Relaxed structures: C2/m Y2Si2O7(110) on P4/nmm LaCuOS(001)

3 cells of Y2Si2O7(110) on 5 of LaCuOS(001), with [1-10] along [110]; the film is strained by +3.4% and −4.2% in the plane and −0.2% along its normal. The learned potential PET-MAD placed the film on the substrate, for up to three pairs of terminations. DFT then relaxed up to 6 Å on each side of the interface, with the rest of the substrate held and the rest of the film rigid, and the same atoms of each slab alone.

The interface (30 Cu, 30 La, 114 O, 30 S, 24 Si and 24 Y atoms), relaxed in r2SCAN+rVV10:
252
Lattice="3.9645 3.9645 0 -11.8935 7.929 0 0 0 60.48" pbc="T T F"
Cu -3.971 3.955 7.02
Cu -0.006 3.955 7.02
Cu -7.935 7.919 7.02
Cu -3.971 7.919 7.02
Cu -7.935 11.884 7.02
S 0.002 1.972 7.804
S -7.927 5.936 7.804
S -3.963 5.936 7.804
S 0.002 5.936 7.804
S -7.927 9.901 7.804
La -5.944 3.966 9.556
La -1.98 3.966 9.556
La 1.984 3.966 9.556
La -9.909 7.93 9.556
La -5.944 7.93 9.556
O -1.981 1.983 10.814
O 1.984 1.983 10.814
O -3.962 3.965 10.795
O 0.003 3.965 10.795
O -5.945 5.948 10.814
O -1.981 5.948 10.814
O -11.891 7.929 10.795
O -7.926 7.929 10.795
O -3.962 7.929 10.795
O -5.945 9.912 10.814
La 0.002 1.982 12.074
La -7.927 5.947 12.074
La -3.963 5.947 12.074
La 0.002 5.947 12.074
La -7.927 9.911 12.074
S -5.947 3.965 13.668
S -1.982 3.965 13.668
S 1.982 3.964 13.668
S -9.911 7.929 13.668
S -5.947 7.929 13.668
Cu 0 0 15.015
Cu -1.982 1.982 15.015
Cu 1.982 1.982 15.015
Cu -3.964 3.965 15.015
Cu 0 3.965 15.015
Cu -5.947 5.947 15.015
Cu -1.982 5.947 15.015
Cu -7.929 7.929 15.015
Cu -3.964 7.929 15.015
Cu -5.947 9.911 15.015
S 0 1.982 16.363
S -7.929 5.947 16.363
S -3.964 5.947 16.363
S 0 5.947 16.363
S -7.929 9.911 16.363
La -5.947 3.965 17.981
La -1.982 3.965 17.981
La 1.982 3.964 17.981
La -9.911 7.929 17.981
La -5.947 7.929 17.981
O 0 0 19.247
O -1.982 1.982 19.247
O 1.982 1.982 19.247
O -3.964 3.965 19.247
O 0 3.965 19.247
O -5.947 5.947 19.247
O -1.982 5.947 19.247
O -7.929 7.929 19.247
O -3.964 7.929 19.247
O -5.947 9.911 19.247
La 0 1.982 20.513
La -7.929 5.947 20.513
La -3.964 5.947 20.513
La 0 5.947 20.513
La -7.929 9.911 20.513
S -5.947 3.965 22.132
S -1.982 3.965 22.132
S 1.982 3.964 22.132
S -9.911 7.929 22.132
S -5.947 7.929 22.132
Cu 0 0 23.479
Cu -1.982 1.982 23.479
Cu 1.982 1.982 23.479
Cu -3.964 3.965 23.479
Cu 0 3.965 23.479
Cu -5.947 5.947 23.479
Cu -1.982 5.947 23.479
Cu -7.929 7.929 23.479
Cu -3.964 7.929 23.479
Cu -5.947 9.911 23.479
S 0 1.982 24.827
S -7.929 5.947 24.827
S -3.964 5.947 24.827
S 0 5.947 24.827
S -7.929 9.911 24.827
La -5.913 3.976 26.434
La 2 3.983 26.438
La -9.929 7.925 26.425
La -5.931 7.917 26.445
La -1.943 3.981 26.452
O -1.947 1.992 27.704
O -3.933 3.99 27.693
O 0.046 3.986 27.707
O -5.924 5.95 27.732
O -1.936 5.978 27.694
O -11.886 7.929 27.738
O -7.946 7.908 27.674
O -3.935 7.939 27.716
O -9.904 9.908 27.694
O -5.954 9.903 27.704
La -7.926 5.949 28.947
La -7.945 9.886 28.944
La 0.014 2.021 28.975
La -3.894 5.938 28.963
La 0.046 5.981 29.017
S -1.815 4.045 30.556
S -6.111 7.946 30.591
S -5.657 3.819 30.892
S 1.876 3.845 30.893
S -9.831 8.024 30.869
Cu -5.824 5.913 31.414
Cu -1.889 2.026 31.459
Cu -7.935 11.766 31.515
Cu -6.016 9.861 31.592
Cu -3.62 4.506 31.789
O -3.267 2.254 33.126
Y -7.841 7.495 33.098
O -8.255 9.928 33.121
O -3.482 5.833 33.304
O -6.107 6.292 33.336
O -0.625 2.141 33.394
Y 1.474 2.6 33.498
O -9.657 6.461 33.567
Y -1.425 6.516 33.556
Si -2.048 1.975 34.167
Si -4.828 5.883 34.234
Si -7.092 10.072 34.284
O 1.752 4.401 34.713
O -5.027 4.348 34.777
O -7.134 8.575 34.888
O -7.502 11.212 35.346
O -2.159 3.028 35.413
O -4.656 6.963 35.433
O -1.103 5.55 35.541
O 1.676 1.677 35.555
O -7.604 5.59 35.714
Si -1.462 4.195 36.377
Si -4.063 8.185 36.423
Si -10.673 8.275 36.39
Y -7.218 7.479 36.834
Y -4.633 3.616 36.878
Y 2.014 3.636 36.865
O -0.185 3.549 37.121
O -9.461 7.517 37.112
O -2.826 7.479 37.206
O -0.017 0.573 37.409
O -2.664 4.437 37.433
O -5.297 8.358 37.474
O -4.95 5.33 38.502
O 1.657 5.33 38.502
O -7.593 9.295 38.502
O 1.824 2.171 38.556
O -7.426 6.136 38.556
O -0.819 6.136 38.556
Y -0.321 2.116 38.95
Y -2.964 6.08 38.95
Y -5.607 10.045 38.95
Si -6.244 5.521 39.462
Si 0.364 5.521 39.462
Si -8.887 9.485 39.462
O 0.01 4.094 40.17
O -9.24 8.059 40.17
O -2.633 8.059 40.17
O -3.301 2.706 40.6
O -5.944 6.671 40.6
O -8.587 10.635 40.6
O -0.007 1.322 41.024
O -2.65 5.287 41.024
O -5.294 9.251 41.024
Si -3.004 3.861 41.733
Si 3.604 3.861 41.733
Si -5.647 7.826 41.733
Y 0.322 3.301 42.244
Y -8.928 7.266 42.244
Y -2.321 7.266 42.244
O -1.822 3.249 42.642
O -4.465 7.214 42.642
O -7.108 11.178 42.642
O -4.299 4.055 42.691
O 2.308 4.055 42.691
O -6.942 8.02 42.691
O 0.218 1.817 43.927
O -6.556 4.976 43.873
O 0.051 4.976 43.873
O -2.425 5.782 43.927
O -9.199 8.941 43.873
O -5.068 9.746 43.927
Y -1.927 1.762 44.321
Y -4.57 5.727 44.321
Y -7.213 9.691 44.321
Si -1.242 5.167 44.833
Si -10.493 9.131 44.833
Si -3.885 9.131 44.833
O -1.596 3.74 45.54
O -10.846 7.705 45.54
O -4.239 7.705 45.54
O 1.7 2.352 45.971
O -7.55 6.317 45.971
O -0.943 6.317 45.971
O -4.257 4.933 46.395
O 2.351 4.933 46.395
O -6.9 8.897 46.395
Si -4.61 3.507 47.104
Si 1.998 3.507 47.104
Si -7.253 7.472 47.104
Y -1.284 2.948 47.615
Y -3.927 6.912 47.615
Y -6.57 10.877 47.615
O -3.428 2.896 48.013
O -6.071 6.86 48.013
O -8.714 10.825 48.013
O 0.702 3.702 48.061
O -8.548 7.666 48.061
O -1.941 7.666 48.061
O -1.597 4.598 49.142
O -10.847 8.562 49.142
O -4.24 8.562 49.142
O -1.383 1.551 49.436
O -4.026 5.516 49.436
O -6.669 9.48 49.436
Y -6.232 5.379 49.668
Y 0.376 5.379 49.668
Y -8.875 9.344 49.668
Si -0.147 0.864 50.22
Si -2.79 4.829 50.22
Si -5.433 8.793 50.22
O -3.222 3.414 50.924
O 3.385 3.414 50.924
O -5.865 7.379 50.924
O 0.489 1.931 51.309
O -8.761 5.895 51.309
O -2.154 5.895 51.309
O -6.135 4.564 51.729
O 0.473 4.564 51.729
O -8.778 8.529 51.729
Si 0.357 3.098 52.498
Si -8.893 7.062 52.498
Si -2.286 7.062 52.498
Y -3.057 2.421 52.858
Y -5.7 6.386 52.858
Y -8.343 10.35 52.858
O -1.052 2.937 53.242
O -10.302 6.902 53.242
O -3.695 6.902 53.242
O 1.635 3.083 53.488
O -7.615 7.048 53.488
O -1.008 7.048 53.488

The strained slab of C2/m Y2Si2O7(110) alone (84 O, 24 Si and 24 Y atoms), relaxed in r2SCAN+rVV10:
132
Lattice="3.9645 3.9645 0 -11.8935 7.929 0 0 0 33.6" pbc="T T F"
O -5.869 5.947 6.61
O 0.737 5.956 6.607
O -8.512 9.915 6.608
O -0.547 2.138 6.857
O -3.191 6.113 6.859
O -5.833 10.072 6.86
Y 1.463 2.645 7.211
Y -7.786 6.611 7.212
Y -1.179 6.616 7.212
Si -1.955 1.965 7.6
Si -4.597 5.932 7.603
Si -7.241 9.895 7.602
O -4.698 4.462 8.36
O 1.902 4.459 8.356
O -7.346 8.424 8.357
O -2.093 3.123 8.794
O -4.743 7.091 8.796
O -7.385 11.053 8.795
O 1.632 1.642 9.149
O -7.618 5.608 9.15
O -1.01 5.608 9.148
Si -1.438 4.199 9.865
Si -10.69 8.162 9.866
Si -4.082 8.163 9.866
Y -4.597 3.639 10.416
Y 2.01 3.639 10.415
Y -7.24 7.604 10.416
O -0.197 3.516 10.646
O -9.449 7.479 10.645
O -2.841 7.479 10.645
O 0.009 0.472 10.944
O -2.633 4.436 10.943
O -5.276 8.401 10.945
O -4.931 5.327 12.017
O 1.676 5.327 12.017
O -7.574 9.291 12.017
O 1.844 2.168 12.072
O -7.407 6.132 12.072
O -0.799 6.132 12.072
Y -0.302 2.112 12.466
Y -2.945 6.077 12.466
Y -5.588 10.041 12.466
Si -6.225 5.517 12.978
Si 0.383 5.517 12.978
Si -8.868 9.482 12.978
O 0.029 4.091 13.685
O -9.221 8.055 13.685
O -2.614 8.055 13.685
O -3.282 2.703 14.116
O -5.925 6.667 14.116
O -8.568 10.632 14.116
O 0.012 1.319 14.539
O -2.631 5.283 14.539
O -5.274 9.248 14.539
Si -2.985 3.858 15.249
Si 3.623 3.858 15.249
Si -5.628 7.822 15.249
Y 0.342 3.298 15.76
Y -8.909 7.263 15.76
Y -2.301 7.263 15.76
O -1.803 3.246 16.157
O -4.28 4.052 16.206
O 2.328 4.052 16.206
O -4.446 7.21 16.157
O -6.923 8.016 16.206
O -7.089 11.175 16.157
O 0.237 1.814 17.442
O -6.537 4.973 17.388
O 0.07 4.973 17.388
O -2.406 5.778 17.442
O -9.18 8.938 17.388
O -5.049 9.743 17.442
Y -1.908 1.759 17.837
Y -4.551 5.723 17.837
Y -7.194 9.688 17.837
Si -1.223 5.163 18.349
Si -10.474 9.128 18.349
Si -3.866 9.128 18.349
O -1.577 3.737 19.056
O -10.827 7.702 19.056
O -4.22 7.702 19.056
O 1.72 2.349 19.486
O -7.531 6.314 19.486
O -0.923 6.314 19.486
O -4.237 4.929 19.91
O 2.37 4.929 19.91
O -6.88 8.894 19.91
Si -4.591 3.504 20.62
Si 2.017 3.504 20.62
Si -7.234 7.468 20.62
Y -1.264 2.944 21.131
Y -3.907 6.909 21.131
Y -6.55 10.873 21.131
O -3.409 2.892 21.528
O -6.052 6.856 21.528
O -8.695 10.821 21.528
O 0.721 3.698 21.577
O -8.529 7.663 21.577
O -1.922 7.663 21.577
O -1.578 4.595 22.657
O -10.828 8.559 22.657
O -4.221 8.559 22.657
O -1.364 1.547 22.951
O -4.007 5.512 22.951
O -6.65 9.476 22.951
Y -6.213 5.376 23.183
Y 0.395 5.376 23.183
Y -8.856 9.34 23.183
Si -0.128 0.861 23.736
Si -2.771 4.825 23.736
Si -5.414 8.79 23.736
O -3.203 3.411 24.439
O 3.404 3.411 24.439
O -5.846 7.375 24.439
O 0.508 1.927 24.825
O -8.742 5.892 24.825
O -2.135 5.892 24.825
O -6.116 4.561 25.245
O 0.492 4.561 25.245
O -8.759 8.525 25.245
Si 0.376 3.094 26.014
Si -8.874 7.059 26.014
Si -2.267 7.059 26.014
Y -3.038 2.417 26.373
Y -5.681 6.382 26.373
Y -8.324 10.347 26.373
O -1.033 2.934 26.758
O -10.283 6.898 26.758
O -3.676 6.898 26.758
O 1.654 3.08 27.003
O -7.596 7.044 27.003
O -0.989 7.044 27.003
